Relaxed surfaces of Cu2ZnGeTe4 (I-42m)

Miller indices refer to the conventional cell with roughly a = 6.1 Å, c = 12.1 Å. A slab's termination, or an adsorbate's site, needn't be the most stable one. Unless it was free, the lattice is the bulk crystal's, which may come from another functional.

A (001) slab with Cu2Te4 beyond the crystal's formula (Cu10Ge4Te20Zn4), relaxed in r2SCAN+rVV10:
38
Lattice="5.9943 0 0 0 11.9885 0 0 0 28.9748" pbc="T T F"
Te 4.932 5.059 7.05
Te 1.069 6.925 7.052
Cu 3 5.99 8.459
Cu 5.452 3.547 8.94
Cu 0.541 8.443 8.937
Te 4.379 1.499 9.864
Te 1.578 4.475 9.946
Te 4.42 7.505 9.945
Te 1.61 10.495 9.858
Zn 5.994 0.004 11.374
Ge 3.011 2.952 11.543
Zn 0.002 5.989 11.481
Ge 2.983 9.036 11.53
Te 1.475 1.463 13.08
Te 4.512 4.483 13.101
Te 1.485 7.505 13.09
Te 4.516 10.524 13.069
Cu 0.011 2.98 14.506
Cu 3.008 6.012 14.469
Cu 5.984 9.009 14.486
Cu 2.987 11.971 14.489
Te 4.483 1.486 15.885
Te 1.515 4.508 15.874
Te 4.472 7.528 15.895
Te 1.519 10.456 15.906
Ge 0.014 6.039 17.432
Ge 5.98 11.944 17.445
Zn 2.999 3.003 17.494
Zn 2.996 8.988 17.601
Te 1.423 1.486 19.03
Te 4.576 4.516 19.029
Te 1.382 7.493 19.111
Te 4.607 10.485 19.116
Cu 3.538 0.549 20.038
Cu 2.455 5.444 20.035
Cu 0.003 3.002 20.516
Te 4.066 2.066 21.923
Te 1.935 3.932 21.925

A (001) slab with Cu4Ge4Te16 beyond the crystal's formula (Cu8Ge6Te24Zn2), relaxed in r2SCAN+rVV10:
40
Lattice="8.4772 0 0 0 8.4772 0 0 0 29.3376" pbc="T T F"
Te 6.354 0.775 7.449
Te 2.127 0.745 7.49
Te 2.144 3.462 7.462
Te 6.393 3.495 7.478
Ge 8.462 0.421 8.999
Ge 4.261 3.82 9
Te 4.254 6.248 9.968
Te 8.451 6.47 9.968
Te 4.267 1.774 10.579
Te 8.454 2.466 10.579
Cu 2.114 6.359 11.409
Cu 6.352 6.361 11.471
Cu 2.123 2.123 11.84
Cu 6.361 2.121 11.923
Te 2.133 4.354 13.031
Te 2.096 8.368 13.029
Te 6.346 4.354 13.128
Te 6.361 8.366 13.129
Ge 0.041 4.289 14.669
Zn 4.203 4.274 14.669
Zn 0.028 8.449 14.669
Ge 4.188 8.436 14.669
Te 0.111 2.116 16.208
Te 4.123 2.131 16.21
Te 4.124 6.344 16.307
Te 0.109 6.381 16.309
Cu 6.357 2.116 17.415
Cu 6.354 6.355 17.498
Cu 2.116 2.125 17.867
Cu 2.118 6.363 17.929
Te 6.011 0.023 18.759
Te 6.703 4.211 18.758
Te 2.007 0.026 19.369
Te 2.229 4.224 19.369
Ge 8.057 0.016 20.338
Ge 4.657 4.216 20.337
Te 7.733 6.35 21.847
Te 4.982 2.084 21.86
Te 7.702 2.123 21.889
Te 5.015 6.333 21.876

A (001) slab with GeTe4Zn beyond the crystal's formula (Cu6Ge4Te16Zn4), relaxed in r2SCAN+rVV10:
30
Lattice="5.9943 0 0 0 11.9885 0 0 0 26.177" pbc="T T F"
Cu 2.991 11.985 8.352
Te 4.647 1.75 8.492
Te 1.644 4.598 8.53
Te 4.362 7.399 8.533
Te 1.339 10.227 8.497
Zn 0.015 6.003 10.046
Zn 5.982 11.98 10.016
Ge 3.014 3.084 10.09
Ge 2.984 8.904 10.091
Te 1.52 1.493 11.64
Te 4.528 4.515 11.722
Te 1.485 7.49 11.745
Te 4.462 10.478 11.664
Cu 0.028 2.976 13.066
Cu 3.025 6.015 13.111
Cu 5.97 9.012 13.094
Cu 2.973 11.968 13.083
Te 4.482 1.501 14.432
Te 1.531 4.476 14.455
Te 4.517 7.498 14.537
Te 1.465 10.502 14.513
Ge 5.981 0.088 16.086
Zn 3.012 2.989 16.131
Ge 0.016 5.908 16.087
Zn 2.985 9 16.161
Te 1.365 1.593 17.644
Te 4.641 4.394 17.647
Te 1.65 7.242 17.685
Te 4.336 10.753 17.68
Cu 5.988 8.995 17.825

A (001) slab with GeTe4Zn beyond the crystal's formula (Cu2Ge2Te8Zn2), relaxed in r2SCAN+rVV10:
14
Lattice="5.9943 0 0 0 5.9943 0 0 0 23.3791" pbc="T T F"
Te 1.464 1.464 7.135
Te 4.53 4.53 7.135
Zn 2.997 2.997 8.635
Ge 0 0 8.675
Te 4.497 1.497 10.298
Te 1.497 4.497 10.298
Cu 2.997 0 11.69
Cu 0 2.997 11.69
Te 1.5 1.5 13.081
Te 4.494 4.494 13.081
Zn 0 0 14.744
Ge 2.997 2.997 14.704
Te 4.461 1.533 16.244
Te 1.533 4.461 16.244
